Cs2MgPbSeS3 (Cm)

Cs2MgPbSeS3 was built from Cs2MgSnTe4 (I-42m; itself a constructed crystal) by replacing Sn by Pb, then replacing Te by Se, then replacing 75% of the Se by S in an ordered pattern.

How was it computed?
HSE06: hybrid DFT, gave the structure
r2SCAN: meta-GGA DFT, relaxed for itself
SevenNet-l3i5: machine-learned potential, relaxed for itself

Computing times, on virtual CPUs of a shared AMD EPYC server
Method | k-points | One run
HSE06 | 3×3×3 | 1.8 min on 1 CPU
r2SCAN | 5×5×5 | 1.7 min on 1 CPU
DD-RSH-CAM | 3×3×3 | 1.8 min on 1 CPU
SevenNet-l3i5 | n/a | under 1 s on 1 CPU
One run is the wall time to compute the 8-atom cell from scratch, at fixed geometry with those k-points, plus any analysis of its bands, orbitals and charges, which differs between methods. One run of DD-RSH-CAM leaves out the run for its permittivity. Semilocal runs correct the energies, forces and stresses of HSE06 for a coarse k-mesh, and a single run's time leaves them out.

Spin-orbit coupling is left out of the properties listed below, though the crystal holds Pb. The formation energy's elemental references include the S8 molecule.

Where are the atoms?
data_Cs2MgPbSeS3
_symmetry_space_group_name_H-M 'Cm'
_symmetry_Int_Tables_number 8
_cell_length_a 6.997
_cell_length_b 12.302
_cell_length_c 6.894
_cell_angle_alpha 90
_cell_angle_beta 120.33
_cell_angle_gamma 90
loop_
_atom_site_label
_atom_site_fract_x
_atom_site_fract_y
_atom_site_fract_z
Mg1 0.9993 0 0.9897
Pb1 0.4962 0 0.9988
S1 0.2491 0.1485 0.9958
S2 0.5936 0 0.6946
Se1 0.9107 0 0.3231
Cs1 0.251 0.2491 0.5011

What does the calculation predict?
Band gap (eV): HSE06 gives 2.37, r2SCAN gives 1.67
Formation energy (eV/atom): HSE06 gives −0.970, r2SCAN gives −1.086, SevenNet-l3i5 gives −0.874
Volume per atom (Å³): HSE06 gives 32.01, r2SCAN gives 31.66, SevenNet-l3i5 gives 33.57
Bulk modulus (GPa): SevenNet-l3i5 gives 16
Harmonic-mean hole mass (m_e): r2SCAN gives 0.78

In HSE06 the gap is direct. The hybrid DD-RSH-CAM in a DFT program disagrees on the band gap, giving 3.16 eV.

What is known of its stability?
At 0 K, HSE06 finds no imaginary vibration at the zone centre.